Relaxed structures: R-3m NaTmS2(0001) on Fm-3m CeO2(111)

2 cells of NaTmS2(0001) on 2 of CeO2(111), with [11-20] along [10-1]; the film is strained by −1.6% and −1.6% in the plane and +1.4% along its normal. The learned potential PET-MAD placed the film on the substrate, for up to three pairs of terminations. DFT then relaxed up to 6 Å on each side of the interface, with the rest of the substrate held and the rest of the film rigid, and the same atoms of each slab alone.

The interface (12 Ce, 6 Na, 24 O, 12 S and 6 Tm atoms), relaxed in r2SCAN+rVV10:
60
Lattice="3.8341 0 0 0 6.6408 0 0 0 51.2" pbc="T T F"
O 0.004 0.002 6.604
O 1.921 3.322 6.604
Ce 1.919 1.106 7.359
Ce 0.002 4.427 7.359
O 0.002 2.215 8.158
O 1.919 5.535 8.158
O 1.918 1.107 9.679
O 0.001 4.428 9.679
Ce 3.832 2.216 10.475
Ce 1.915 5.536 10.475
O 0 0 11.249
O 1.917 3.32 11.249
O 0 2.214 12.812
O 1.917 5.534 12.812
Ce 0 0 13.594
Ce 1.917 3.32 13.594
O 1.917 1.107 14.377
O 0 4.427 14.377
O 0 0 15.942
O 1.917 3.32 15.942
Ce 1.917 1.107 16.725
Ce 0 4.427 16.725
O 0 2.214 17.507
O 1.917 5.534 17.507
O 1.917 1.104 19.073
O 3.834 4.433 19.088
Ce 3.834 2.226 19.864
Ce 1.917 5.527 19.864
O 3.833 0.03 20.652
O 1.916 3.293 20.666
O 3.833 2.278 22.242
O 1.916 5.485 22.16
Ce 3.833 0.024 22.928
Ce 1.916 3.304 23.04
O 1.916 1.033 23.688
O 3.833 4.548 23.809
Na 1.913 5.637 25.34
S 3.83 0.123 26.727
S 1.913 3.373 26.676
Tm 1.913 1.215 28.225
Tm 3.83 4.492 28.197
S 3.83 2.305 29.741
S 1.913 5.616 29.713
Na 3.829 0.087 31.53
Na 1.913 3.407 31.53
S 1.913 1.195 33.331
S 3.83 4.515 33.331
Tm 3.83 2.3 34.85
Tm 1.913 5.621 34.85
S 3.83 0.087 36.368
S 1.913 3.407 36.368
Na 1.913 1.194 38.168
Na 3.829 4.514 38.168
S 3.828 2.316 39.956
S 1.911 5.605 39.964
Tm 3.827 0.106 41.508
Tm 1.91 3.392 41.537
S 1.913 1.201 43.064
S 3.829 4.505 43.109
Na 1.912 5.647 44.501

The strained slab of R-3m NaTmS2(0001) alone (6 Na, 12 S and 6 Tm atoms), relaxed in r2SCAN+rVV10:
24
Lattice="3.8341 0 0 0 6.6408 0 0 0 33.6" pbc="T T F"
Na 1.909 5.605 7.229
S 3.826 0.106 8.624
S 1.909 3.409 8.66
Tm 1.909 1.225 10.147
Tm 3.826 4.503 10.171
S 3.826 2.296 11.675
S 1.909 5.645 11.67
Na 3.826 0.097 13.479
Na 1.909 3.418 13.479
S 1.909 1.205 15.281
S 3.826 4.526 15.281
Tm 3.827 2.311 16.799
Tm 1.91 5.631 16.799
S 3.826 0.097 18.317
S 1.909 3.417 18.317
Na 1.909 1.204 20.118
Na 3.826 4.524 20.118
S 3.825 2.326 21.906
S 1.908 5.616 21.914
Tm 3.823 0.116 23.458
Tm 1.907 3.402 23.487
S 1.909 1.212 25.013
S 3.825 4.515 25.059
Na 1.909 5.658 26.45
